Relaxed structures from a DFT study of interstitial He at the extrinsic stacking fault on (111) in Si (Fd-3m)

They can include metastable forms, forms that only their symmetry keeps from distorting, and reference structures, such as a clean host or a free molecule. Many lattices were held, and may come from another functional. Learned potentials proposed many of the starting structures, and made any amorphous part.

A periodic cell with the fault and a point defect at one site (1 He and 240 Si atoms), relaxed in r2SCAN:
241
Lattice="11.54 -6.6626 0 0 13.3252 0 0 0 31.4439" pbc="T T T"
He 1.921 1.113 1.554
Si 9.613 -3.328 2.341
Si 7.7 0.001 2.338
Si 11.537 0.008 2.338
Si 5.772 3.334 2.34
Si 9.612 3.327 2.338
Si 3.85 6.672 2.338
Si 7.686 6.663 2.338
Si 1.923 9.993 2.34
Si 5.774 9.99 2.338
Si 3.885 -0.02 2.354
Si 1.923 3.378 2.355
Si 11.503 6.643 2.354
Si 11.532 -4.434 3.132
Si 5.794 -1.123 3.135
Si 9.62 -1.108 3.125
Si 3.854 2.228 3.132
Si 7.692 2.219 3.125
Si 11.538 2.226 3.125
Si 9.592 5.54 3.135
Si 1.924 5.584 3.136
Si 5.766 5.554 3.125
Si 3.848 8.889 3.125
Si 7.694 8.882 3.125
Si 1.924 12.208 3.132
Si 7.693 -4.442 5.481
Si 11.537 -4.439 5.484
Si 5.775 -1.112 5.489
Si 9.617 -1.109 5.481
Si 3.85 2.223 5.484
Si 7.693 2.221 5.481
Si 1.923 5.558 5.489
Si 5.769 5.553 5.481
Si 9.612 5.551 5.489
Si -0.001 8.885 5.481
Si 3.847 8.885 5.481
Si 1.923 12.213 5.484
Si 9.615 -5.552 6.268
Si 3.848 -2.221 6.268
Si 7.697 -2.222 6.27
Si 1.924 1.112 6.264
Si 5.772 1.111 6.268
Si 9.617 1.112 6.267
Si 0 4.444 6.269
Si 3.847 4.444 6.269
Si 7.69 4.441 6.27
Si 1.923 7.778 6.27
Si 5.77 7.774 6.266
Si -0.001 11.105 6.268
Si 3.848 -2.221 8.623
Si 7.695 -2.222 8.624
Si 1.923 1.11 8.619
Si 5.771 1.11 8.623
Si 9.617 1.11 8.622
Si 0 4.442 8.623
Si 3.847 4.442 8.623
Si 7.692 4.44 8.624
Si 1.923 7.775 8.624
Si 5.77 7.772 8.622
Si 9.616 7.772 8.623
Si -0.001 11.104 8.623
Si 5.771 -3.332 9.406
Si 9.618 -3.332 9.408
Si 0.001 0 9.406
Si 3.847 0 9.405
Si 7.694 -0.001 9.407
Si 1.923 3.331 9.405
Si 5.769 3.33 9.408
Si 9.616 3.331 9.407
Si 0 6.664 9.407
Si 3.847 6.663 9.406
Si 7.693 6.662 9.407
Si 1.924 9.995 9.407
Si 5.771 -3.332 11.759
Si 9.617 -3.332 11.76
Si 0 -0.001 11.759
Si 3.847 -0.001 11.758
Si 7.694 -0.001 11.759
Si 1.923 3.33 11.759
Si 5.769 3.33 11.76
Si 9.616 3.33 11.759
Si 0 6.662 11.759
Si 3.847 6.662 11.759
Si 7.693 6.661 11.759
Si 1.923 9.994 11.759
Si 7.694 -4.443 12.547
Si 1.924 -1.111 12.547
Si 5.77 -1.111 12.547
Si 9.617 -1.111 12.547
Si 0 2.22 12.547
Si 3.846 2.22 12.548
Si 7.693 2.22 12.547
Si 1.924 5.551 12.546
Si 5.77 5.551 12.547
Si 9.617 5.551 12.547
Si 0 8.883 12.547
Si 3.847 8.883 12.547
Si 7.694 -4.443 14.92
Si 1.924 -1.111 14.921
Si 5.77 -1.111 14.92
Si 9.617 -1.112 14.92
Si 0.001 2.22 14.921
Si 3.847 2.22 14.921
Si 7.694 2.22 14.921
Si 1.924 5.551 14.92
Si 5.771 5.551 14.921
Si 9.618 5.551 14.921
Si 0.001 8.883 14.92
Si 3.847 8.883 14.92
Si 5.77 -3.332 15.707
Si 9.617 -3.333 15.708
Si 0 -0.001 15.708
Si 3.847 -0.001 15.708
Si 7.694 -0.001 15.707
Si 1.924 3.331 15.708
Si 5.77 3.33 15.708
Si 9.617 3.33 15.707
Si 0 6.662 15.707
Si 3.847 6.662 15.707
Si 7.694 6.661 15.707
Si 1.924 9.993 15.707
Si 5.771 -3.332 18.058
Si 9.618 -3.332 18.058
Si 0.001 0 18.059
Si 3.848 0 18.059
Si 7.694 0 18.058
Si 1.924 3.331 18.059
Si 5.771 3.331 18.059
Si 9.618 3.331 18.058
Si 0.001 6.662 18.058
Si 3.848 6.662 18.058
Si 7.695 6.662 18.058
Si 1.924 9.994 18.058
Si 9.618 -5.553 18.846
Si 3.848 -2.222 18.845
Si 7.694 -2.221 18.845
Si 1.924 1.11 18.846
Si 5.771 1.11 18.846
Si 9.617 1.11 18.845
Si 0.001 4.441 18.845
Si 3.848 4.442 18.845
Si 7.694 4.441 18.845
Si 1.924 7.772 18.844
Si 5.771 7.772 18.845
Si 0.001 11.104 18.845
Si 9.617 -5.552 21.219
Si 3.848 -2.221 21.218
Si 7.694 -2.22 21.218
Si 1.924 1.11 21.22
Si 5.771 1.111 21.219
Si 9.618 1.11 21.219
Si 0.001 4.442 21.219
Si 3.848 4.442 21.219
Si 7.695 4.442 21.218
Si 1.924 7.772 21.217
Si 5.771 7.773 21.219
Si 0.001 11.104 21.219
Si 5.771 -3.331 22.006
Si 9.617 -3.331 22.005
Si 0.001 0 22.007
Si 3.848 0 22.007
Si 7.695 0 22.007
Si 1.925 3.332 22.007
Si 5.772 3.332 22.005
Si 9.618 3.331 22.007
Si 0.001 6.663 22.007
Si 3.848 6.663 22.007
Si 7.694 6.663 22.007
Si 1.924 9.993 22.005
Si 5.77 -3.33 24.36
Si 9.615 -3.329 24.358
Si 0 0.001 24.36
Si 3.848 0.001 24.36
Si 7.693 0.002 24.36
Si 1.924 3.333 24.36
Si 5.773 3.334 24.358
Si 9.618 3.332 24.36
Si 0 6.663 24.36
Si 3.847 6.663 24.36
Si 7.694 6.664 24.36
Si 1.924 9.993 24.357
Si 7.693 -4.44 25.144
Si 11.538 -4.439 25.14
Si 5.771 -1.11 25.144
Si 9.617 -1.109 25.144
Si 3.85 2.224 25.14
Si 7.695 2.222 25.144
Si 1.924 5.554 25.145
Si 5.771 5.554 25.144
Si 9.617 5.553 25.144
Si 0.001 8.884 25.144
Si 3.847 8.884 25.143
Si 1.924 12.213 25.139
Si 7.692 -4.44 27.499
Si 11.535 -4.436 27.493
Si 5.77 -1.109 27.5
Si 9.615 -1.108 27.499
Si 3.852 2.226 27.493
Si 7.694 2.223 27.499
Si 1.923 5.555 27.5
Si 5.771 5.554 27.499
Si 9.616 5.554 27.5
Si 0 8.884 27.499
Si 3.846 8.884 27.498
Si 1.923 12.211 27.492
Si 9.615 -5.55 28.283
Si 3.847 -2.22 28.283
Si 7.693 -2.219 28.286
Si 1.924 1.113 28.254
Si 5.772 1.112 28.283
Si 9.617 1.112 28.285
Si -0.001 4.445 28.284
Si 3.848 4.446 28.284
Si 7.694 4.443 28.286
Si 1.923 7.776 28.286
Si 5.77 7.775 28.285
Si 0 11.105 28.283
Si 3.849 -2.221 30.638
Si 7.696 -2.22 30.642
Si 11.539 -2.214 30.639
Si 1.923 1.113 30.594
Si 5.774 1.111 30.639
Si 9.617 1.113 30.641
Si 3.847 4.449 30.639
Si 7.691 4.442 30.642
Si 11.536 4.442 30.638
Si 1.923 7.778 30.642
Si 5.77 7.776 30.641
Si 9.612 7.774 30.638
Si 5.772 -3.33 31.426
Si 9.619 -3.33 31.427
Si 3.855 -0.003 31.419
Si 7.696 0.001 31.426
Si 1.923 3.344 31.42
Si 5.768 3.332 31.427
Si 9.614 3.333 31.426
Si 0 6.668 31.426
Si 3.847 6.668 31.426
Si 7.691 6.663 31.426
Si 11.531 6.66 31.419
Si 1.923 9.999 31.427

A periodic cell with the fault and a point defect at one site (1 He and 240 Si atoms), relaxed in r2SCAN:
241
Lattice="11.54 -6.6626 0 0 13.3252 0 0 0 31.4439" pbc="T T T"
He 3.845 2.22 0.771
Si 9.612 -3.331 2.341
Si 0 0 2.34
Si 3.844 -0.011 2.348
Si 7.689 0 2.34
Si 11.535 -0.001 2.341
Si 1.912 3.335 2.348
Si 5.777 3.335 2.348
Si 9.617 3.331 2.341
Si 3.844 6.659 2.34
Si 7.694 6.663 2.341
Si 1.921 9.989 2.341
Si 5.767 9.99 2.341
Si 11.534 -4.442 3.129
Si 5.768 -1.116 3.129
Si 9.612 -1.111 3.126
Si 7.695 2.221 3.129
Si 11.538 2.219 3.126
Si 1.918 5.553 3.129
Si 5.771 5.554 3.129
Si 9.617 5.552 3.126
Si 3.844 8.879 3.126
Si 7.691 8.882 3.127
Si 1.92 12.209 3.129
Si 3.845 2.22 3.173
Si 11.535 -4.443 5.484
Si 5.768 -1.112 5.484
Si 9.613 -1.111 5.482
Si 3.844 2.22 5.513
Si 7.692 2.22 5.484
Si 11.538 2.22 5.483
Si 1.92 5.553 5.484
Si 5.768 5.553 5.485
Si 9.614 5.552 5.482
Si 3.844 8.882 5.482
Si 7.69 8.883 5.483
Si 1.919 12.213 5.484
Si 7.691 -2.222 6.269
Si 11.537 -2.221 6.268
Si 1.915 1.107 6.274
Si 5.773 1.107 6.274
Si 9.615 1.109 6.269
Si 3.844 4.447 6.275
Si 7.691 4.441 6.268
Si 11.536 4.44 6.269
Si 1.921 7.773 6.269
Si 5.767 7.773 6.269
Si 9.613 7.772 6.269
Si 3.844 11.103 6.268
Si 7.69 -2.221 8.624
Si 11.536 -2.221 8.623
Si 1.917 1.109 8.628
Si 5.769 1.109 8.628
Si 9.614 1.11 8.624
Si 3.843 4.445 8.628
Si 7.69 4.442 8.623
Si 11.536 4.441 8.624
Si 1.92 7.774 8.624
Si 5.766 7.774 8.624
Si 9.612 7.772 8.624
Si 3.843 11.104 8.623
Si 9.613 -3.332 9.408
Si 3.843 0 9.407
Si 7.692 -0.001 9.41
Si 11.537 0 9.408
Si 1.919 3.332 9.408
Si 5.767 3.331 9.408
Si 9.613 3.331 9.408
Si 3.843 6.665 9.411
Si 7.689 6.662 9.408
Si 11.534 6.661 9.41
Si 1.92 9.994 9.408
Si 5.767 9.994 9.408
Si 9.612 -3.332 11.761
Si 3.842 -0.001 11.76
Si 7.69 -0.001 11.762
Si 11.536 -0.001 11.761
Si 1.919 3.331 11.761
Si 5.766 3.331 11.761
Si 9.612 3.33 11.761
Si 3.842 6.663 11.763
Si 7.689 6.662 11.761
Si 11.534 6.662 11.762
Si 1.919 9.994 11.761
Si 5.765 9.993 11.761
Si 11.536 -4.442 12.549
Si 5.766 -1.111 12.549
Si 9.613 -1.111 12.55
Si 3.842 2.22 12.548
Si 7.689 2.22 12.549
Si 11.536 2.22 12.549
Si 1.919 5.552 12.549
Si 5.766 5.552 12.549
Si 9.612 5.551 12.549
Si 3.842 8.884 12.55
Si 7.689 8.883 12.549
Si 1.919 12.215 12.549
Si 11.536 -4.443 14.922
Si 5.765 -1.112 14.922
Si 9.612 -1.112 14.923
Si 3.842 2.22 14.921
Si 7.689 2.22 14.922
Si 11.535 2.22 14.922
Si 1.919 5.551 14.923
Si 5.766 5.551 14.922
Si 9.612 5.551 14.923
Si 3.842 8.882 14.923
Si 7.689 8.882 14.922
Si 1.919 12.213 14.922
Si 9.612 -3.333 15.709
Si 3.842 -0.001 15.708
Si 7.688 -0.001 15.709
Si 11.535 -0.001 15.709
Si 1.919 3.33 15.709
Si 5.765 3.33 15.709
Si 9.612 3.33 15.709
Si 3.842 6.661 15.71
Si 7.689 6.661 15.71
Si 11.535 6.661 15.709
Si 1.918 9.993 15.71
Si 5.765 9.993 15.709
Si 9.612 -3.333 18.06
Si 3.842 -0.002 18.059
Si 7.688 -0.002 18.06
Si 11.535 -0.002 18.06
Si 1.918 3.329 18.06
Si 5.765 3.329 18.059
Si 9.612 3.329 18.06
Si 3.842 6.66 18.061
Si 7.689 6.66 18.06
Si 11.535 6.66 18.06
Si 1.919 9.991 18.06
Si 5.765 9.992 18.06
Si 7.688 -2.223 18.847
Si 11.535 -2.223 18.847
Si 1.919 1.108 18.846
Si 5.765 1.109 18.846
Si 9.612 1.108 18.847
Si 3.842 4.439 18.847
Si 7.689 4.439 18.847
Si 11.535 4.44 18.847
Si 1.918 7.77 18.847
Si 5.765 7.771 18.847
Si 9.612 7.771 18.847
Si 3.842 11.102 18.847
Si 7.688 -2.223 21.22
Si 11.536 -2.224 21.221
Si 1.919 1.108 21.22
Si 5.765 1.108 21.219
Si 9.612 1.108 21.22
Si 3.842 4.438 21.22
Si 7.689 4.439 21.22
Si 11.536 4.439 21.22
Si 1.919 7.77 21.221
Si 5.766 7.77 21.22
Si 9.613 7.771 21.22
Si 3.842 11.102 21.22
Si 9.612 -3.334 22.008
Si 3.842 -0.002 22.008
Si 7.689 -0.002 22.007
Si 11.536 -0.002 22.008
Si 1.919 3.329 22.009
Si 5.766 3.328 22.008
Si 9.613 3.329 22.008
Si 3.843 6.659 22.008
Si 7.69 6.66 22.008
Si 11.537 6.66 22.007
Si 1.919 9.991 22.008
Si 5.766 9.991 22.008
Si 9.612 -3.334 24.36
Si 3.843 -0.003 24.361
Si 7.688 -0.002 24.359
Si 11.536 -0.003 24.361
Si 1.92 3.328 24.362
Si 5.766 3.328 24.362
Si 9.614 3.329 24.36
Si 3.843 6.658 24.36
Si 7.69 6.66 24.361
Si 11.537 6.661 24.359
Si 1.919 9.99 24.361
Si 5.766 9.99 24.361
Si 11.535 -4.444 25.144
Si 5.766 -1.114 25.144
Si 9.611 -1.112 25.143
Si 3.843 2.218 25.148
Si 7.691 2.218 25.144
Si 11.536 2.218 25.145
Si 1.919 5.549 25.145
Si 5.767 5.549 25.144
Si 9.615 5.551 25.142
Si 3.843 8.878 25.143
Si 7.689 8.881 25.145
Si 1.92 12.211 25.144
Si 11.536 -4.444 27.499
Si 5.767 -1.115 27.499
Si 9.61 -1.111 27.497
Si 3.844 2.218 27.503
Si 7.692 2.219 27.499
Si 11.537 2.218 27.501
Si 1.919 5.55 27.499
Si 5.768 5.551 27.499
Si 9.617 5.552 27.497
Si 3.843 8.877 27.497
Si 7.69 8.881 27.501
Si 1.92 12.211 27.499
Si 7.69 -2.224 28.286
Si 11.533 -2.221 28.279
Si 1.918 1.106 28.283
Si 5.77 1.106 28.283
Si 9.614 1.108 28.286
Si 3.844 4.442 28.283
Si 7.695 4.442 28.278
Si 11.537 4.439 28.286
Si 1.92 7.77 28.286
Si 5.768 7.77 28.286
Si 9.614 7.772 28.286
Si 3.844 11.097 28.279
Si 9.615 -5.551 30.642
Si 7.687 -2.224 30.642
Si 11.513 -2.209 30.632
Si 1.913 1.103 30.635
Si 5.776 1.104 30.636
Si 9.614 1.111 30.642
Si 3.845 4.449 30.636
Si 7.716 4.454 30.632
Si 1.919 7.768 30.642
Si 5.77 7.769 30.642
Si 0.001 11.101 30.642
Si 3.844 11.074 30.632
Si 9.607 -3.333 31.429
Si 3.844 -0.046 31.413
Si 7.694 -0.004 31.427
Si 11.534 0.003 31.429
Si 9.622 3.33 31.429
Si 1.884 3.35 31.413
Si 5.806 3.351 31.413
Si 3.845 6.663 31.427
Si 7.695 6.667 31.429
Si 11.535 6.659 31.426
Si 1.918 9.985 31.429
Si 5.771 9.986 31.429
